Relaxed point defects in HgCd2Se3 (Cc)

Each is one defect in a periodic cell, named by the atoms that it adds and removes. Nearby atoms may have rearranged, and its site needn't be the most stable one. Unless it was free, the lattice is the bulk crystal's, which may come from another functional.

Se in place of one Cd atom (Cd15Hg8Se25), loosely relaxed in r2SCAN+rVV10:
48
Lattice="6.2462 -6.4851 -7.0659 6.2462 6.4851 -7.0659 8.7305 -6.4851 7.0616" pbc="T T T"
Cd 14.977 -3.224 -10.587
Hg 11.053 -0.964 -10.414
Se 10.057 1.325 -9.782
Se 9.989 -3.283 -9.704
Se 13.683 -1.1 -9.718
Hg 9.858 0.967 -7.238
Cd 9.979 -3.262 -7.062
Cd 13.727 -1.041 -7.081
Hg 6.227 -5.539 -6.999
Hg 13.715 -5.378 -7.043
Cd 17.44 -3.274 -7.03
Cd 6.267 3.27 -7.028
Se 8.773 -5.451 -6.205
Se 16.231 -5.424 -6.157
Se 12.477 -3.2 -6.184
Se 12.415 1.062 -6.196
Se 8.754 3.198 -6.159
Se 8.729 -1.138 -6.133
Se 5.489 -2.467 -3.89
Cd 8.68 -5.472 -3.56
Cd 5.003 1.071 -3.554
Cd 12.537 1.126 -3.569
Hg 12.418 -7.57 -3.526
Cd 16.328 -5.467 -3.492
Cd 12.493 -3.283 -3.548
Hg 8.92 -0.96 -3.464
Se 14.974 -7.579 -2.714
Se 11.182 -5.388 -2.665
Se 7.642 -3.18 -2.653
Se 3.695 -1.068 -2.679
Se 11.226 -9.76 -2.617
Se 14.962 -3.353 -2.617
Se 11.402 -1.062 -2.62
Se 7.49 1.102 -2.65
Cd 15.022 -7.489 -0.084
Hg 11.228 -5.381 0.011
Cd 7.421 -3.294 0.021
Cd 3.741 -1.164 0.005
Cd 11.231 -1.078 0.015
Se 13.775 -9.678 0.735
Se 9.981 -7.575 0.865
Se 13.747 -5.394 0.866
Se 9.939 -3.224 0.86
Se 6.235 -1.096 0.86
Se 13.69 -1.142 0.978
Hg 9.799 -7.645 3.515
Cd 10 -3.246 3.511
Se 8.768 -5.384 4.442

Se in place of one Cd atom (Cd31Hg16Se49, charge +2), relaxed in r2SCAN+rVV10:
96
Lattice="7.4884 -12.9701 -0.0022 7.4884 12.9701 -0.0022 -5.0041 0 14.1297" pbc="T T T"
Cd 3.729 -1.097 0.021
Cd 3.772 3.252 0.015
Cd 7.451 5.415 0.008
Se 9.967 -7.564 0.806
Se 13.715 -1.131 0.837
Se 6.242 -1.02 0.793
Se 6.208 -9.65 0.912
Se 6.235 -5.366 0.899
Se 2.489 -3.243 0.867
Se 9.948 -3.228 0.907
Se 2.418 1.092 0.95
Se 10.047 1.077 0.895
Se 6.239 3.23 0.879
Se 9.948 5.407 0.862
Se 6.212 7.559 0.893
Hg 6.331 -1.316 3.372
Hg 2.638 5.702 3.395
Cd 6.272 -9.757 3.541
Cd 6.195 -5.452 3.523
Cd 2.527 -3.271 3.48
Cd 9.964 -3.216 3.545
Se 2.508 1.088 3.543
Cd 9.958 1.132 3.521
Cd 6.161 3.217 3.493
Hg 9.967 5.388 3.511
Cd 6.281 7.553 3.517
Hg 6.001 11.908 3.456
Se 4.993 -7.615 4.424
Se 8.682 -5.36 4.44
Se 4.974 -3.286 4.443
Se 1.222 -1.064 4.354
Se 8.73 -1.036 4.42
Se 4.833 1.003 4.391
Se 12.445 1.124 4.448
Se 8.641 3.229 4.403
Se 1.355 3.307 4.359
Se 5.03 5.404 4.433
Se 8.754 7.594 4.419
Se 4.975 9.68 4.424
Cd 8.721 3.273 7.04
Hg 4.94 -11.874 7.142
Cd 4.961 -7.559 7.065
Hg 1.245 -5.389 7.095
Hg 8.753 -5.427 7.124
Cd 5.021 -3.272 7.088
Cd 1.234 -1.054 7.057
Cd 8.691 -1.096 7.061
Cd 1.237 3.23 7.056
Cd 5.001 5.456 7.076
Cd 4.979 9.749 7.069
Hg 4.933 1.094 7.327
Se 7.462 -7.6 7.926
Se -0.017 -3.197 7.937
Se 3.715 -1.136 7.94
Se 11.183 -1.093 7.938
Se -0.005 1.09 7.946
Se 7.491 1.095 7.921
Se 7.478 5.407 7.944
Se 3.698 -9.692 7.974
Se 3.751 -5.402 7.963
Se 7.487 -3.241 7.966
Se 3.714 3.319 7.959
Se 3.763 7.589 7.976
Cd 3.713 -9.699 10.616
Cd 3.714 -5.41 10.601
Cd -0.017 -3.201 10.588
Cd 7.455 -3.237 10.604
Hg 3.739 -1.124 10.63
Cd -0.015 1.092 10.596
Cd 7.483 1.087 10.575
Cd 3.751 3.261 10.614
Hg -0.005 5.364 10.604
Hg 7.455 5.413 10.609
Cd 3.706 7.545 10.617
Hg 3.743 11.801 10.598
Se 6.218 -5.409 11.428
Se 2.489 1.09 11.424
Se 9.991 1.068 11.438
Se 6.213 7.606 11.438
Se 2.474 -7.555 11.494
Se 2.461 -3.27 11.49
Se -1.255 -1.05 11.517
Se 6.246 -1.066 11.477
Se -1.292 3.208 11.516
Se 6.232 3.221 11.488
Se 2.488 5.39 11.506
Se 2.447 9.686 11.497
Hg 2.219 -11.844 14.042
Cd 2.45 -7.504 14.116
Hg -1.249 -5.429 14.079
Hg 6.211 -5.354 14.062
Cd 2.473 -3.221 14.119
Cd 6.201 -1.113 14.107
Hg 2.601 1.144 14.053
Cd 6.204 3.268 14.121
Cd 2.491 9.667 14.122

Se in place of one Cd atom (Cd31Hg16Se49, charge +1, atomic moments summing to 0.7 μB), relaxed in r2SCAN+rVV10:
96
Lattice="7.4884 -12.9701 -0.0022 7.4884 12.9701 -0.0022 -5.0041 0 14.1297" pbc="T T T"
Cd 7.476 -3.227 0.002
Cd 3.759 3.331 0.013
Cd 7.465 5.412 0.005
Se 6.202 -9.639 0.927
Se 9.956 -7.541 0.903
Se 6.242 -5.38 0.908
Se 2.489 -3.213 0.901
Se 9.96 -3.209 0.895
Se 6.217 -1.062 0.855
Se 13.723 -1.114 0.861
Se 2.468 1.11 0.85
Se 10.015 1.09 0.892
Se 6.233 3.246 0.885
Se 9.96 5.412 0.869
Se 6.234 7.57 0.889
Se 2.787 0.651 3.362
Cd 6.213 -5.403 3.545
Cd 2.476 -3.286 3.532
Cd 10.01 -3.267 3.53
Hg 6.326 -1.185 3.488
Cd 9.947 1.106 3.523
Cd 6.183 3.302 3.508
Hg 9.993 5.369 3.525
Cd 6.242 7.546 3.517
Hg 6.047 11.943 3.499
Cd 6.29 -9.715 3.569
Hg 2.411 5.353 3.576
Se 5.003 -7.575 4.435
Se 8.709 -5.391 4.409
Se 4.956 -3.253 4.428
Se 1.176 -1.126 4.418
Se 8.785 -1.09 4.431
Se 12.431 1.151 4.44
Se 1.288 3.122 4.396
Se 8.662 3.224 4.419
Se 4.953 5.428 4.423
Se 8.723 7.544 4.412
Se 4.999 9.697 4.437
Se 5.017 1.047 4.45
Cd 1.222 3.252 7.019
Hg 4.967 -11.881 7.116
Cd 4.966 -7.562 7.073
Hg 1.247 -5.396 7.076
Hg 8.728 -5.393 7.066
Cd 5.004 -3.257 7.062
Cd 8.697 -1.088 7.066
Cd 1.218 -1.029 7.087
Cd 8.721 3.271 7.055
Cd 4.997 5.443 7.054
Cd 4.978 9.742 7.08
Hg 4.926 1.12 7.285
Se 7.466 -7.577 7.924
Se -0.014 -3.205 7.934
Se 3.711 -1.119 7.936
Se 11.191 -1.088 7.942
Se 7.489 1.095 7.937
Se 3.705 -9.7 7.971
Se 3.749 -5.396 7.96
Se 7.468 -3.227 7.975
Se -0.007 1.114 7.973
Se 3.693 3.327 7.967
Se 7.469 5.409 7.951
Se 3.744 7.581 7.959
Cd 3.724 -9.701 10.609
Cd 3.719 -5.395 10.594
Cd -0.008 -3.233 10.569
Cd 7.457 -3.24 10.616
Hg 3.729 -1.096 10.612
Cd -0.025 1.096 10.614
Cd 7.491 1.087 10.583
Cd 3.738 3.267 10.613
Hg -0.009 5.394 10.583
Hg 7.457 5.418 10.616
Cd 3.712 7.564 10.593
Hg 3.736 11.854 10.601
Se 2.478 1.102 11.449
Se 2.482 -7.55 11.49
Se 6.211 -5.402 11.463
Se 2.463 -3.257 11.494
Se -1.245 -1.077 11.48
Se 6.242 -1.063 11.48
Se 9.985 1.091 11.473
Se -1.284 3.231 11.512
Se 6.225 3.223 11.486
Se 2.486 5.409 11.499
Se 6.206 7.603 11.463
Se 2.458 9.706 11.493
Hg 2.286 -11.826 14.112
Cd 2.48 -7.519 14.117
Hg -1.254 -5.39 14.121
Hg 6.211 -5.379 14.117
Cd -1.275 -1.082 14.107
Cd 6.218 -1.081 14.116
Hg 2.525 1.088 14.099
Cd 6.209 3.267 14.122
Cd 2.505 9.696 14.123
